Relaxed surfaces of LaSrTl2 (P4/mmm)

Miller indices refer to the conventional cell with roughly a = 5.7 Å, c = 3.9 Å. A slab's termination, or an adsorbate's site, needn't be the most stable one. Unless it was free, the lattice is the bulk crystal's, which may come from another functional.

A (100) slab (2 La, 2 Sr and 4 Tl atoms), relaxed in RPBE with the first 4 atoms held:
8
Lattice="4.0942 0 0 0 5.8147 0 0 0 24.362" pbc="T T F"
Tl 2.047 0 10.727
Sr 0 2.907 10.727
La 0 0 13.635
Tl 2.047 2.907 13.635
Tl 2.047 2.907 7.662
La 0 0 7.901
Tl 2.047 0 16.432
Sr 0 2.907 16.637

A (100) slab (2 La, 2 Sr and 4 Tl atoms), relaxed in RPBE with the first 4 atoms held:
8
Lattice="4.0942 0 0 0 5.8147 0 0 0 24.362" pbc="T T F"
Tl 2.047 2.907 6.412
La 0 0 6.651
Tl 2.047 0 9.477
Sr 0 2.907 9.477
La 0 0 12.247
Tl 2.047 2.907 12.493
Tl 2.047 0 15.113
Sr 0 2.907 15.42

A (100) slab with N added as an adsorbate (4 La, 1 N, 4 Sr and 8 Tl atoms), relaxed in RPBE with the first 8 atoms held:
17
Lattice="4.0942 5.8147 0 -4.0942 5.8147 0 0 0 24.362" pbc="T T F"
Sr 0 2.907 6.475
Sr 0 8.722 6.475
Tl -2.047 5.815 6.68
Tl 2.047 5.815 6.68
La 0 0 9.477
Tl -2.047 2.907 9.477
Tl 2.047 2.907 9.477
La 0 5.815 9.477
Tl -2.073 5.78 12.31
Sr 0.041 2.949 12.377
Tl 2.06 5.913 12.393
Sr -0.023 8.736 12.369
Tl 2.095 8.548 15.219
La 0.003 11.466 15.438
La -0.339 5.918 15.45
Tl 1.557 3.06 15.911
N -2.271 6.525 16.171

A (100) slab with N added as an adsorbate (4 La, 1 N, 4 Sr and 8 Tl atoms), relaxed in RPBE with the first 8 atoms held:
17
Lattice="4.0942 5.8147 0 -4.0942 5.8147 0 0 0 24.362" pbc="T T F"
Sr 0 2.907 6.475
Sr 0 8.722 6.475
Tl -2.047 5.815 6.68
Tl 2.047 5.815 6.68
La 0 0 9.477
Tl -2.047 2.907 9.477
Tl 2.047 2.907 9.477
La 0 5.815 9.477
Sr 0 2.907 12.367
Tl -2.047 5.815 12.429
Tl 2.047 5.815 12.411
Sr 0 8.722 12.367
Tl -2.047 3.004 15.265
Tl -2.047 8.625 15.265
La 0.149 5.815 15.572
La 3.945 5.815 15.572
N 2.047 5.815 16.448

A (100) slab (4 La, 4 Sr and 8 Tl atoms), relaxed in RPBE with the first 8 atoms held:
16
Lattice="4.0942 5.8147 0 -4.0942 5.8147 0 0 0 24.362" pbc="T T F"
Sr 0 2.907 6.475
Sr 0 8.722 6.475
Tl -2.047 5.815 6.68
Tl 2.047 5.815 6.68
La 0 0 9.477
Tl -2.047 2.907 9.477
Tl 2.047 2.907 9.477
La 0 5.815 9.477
Sr 0.004 2.904 12.316
Sr 0.001 8.723 12.343
Tl -2.046 5.814 12.351
Tl 2.051 5.811 12.351
La 0.003 5.878 15.186
La 0.002 11.561 15.188
Tl -1.903 2.903 15.391
Tl 1.919 2.903 15.384
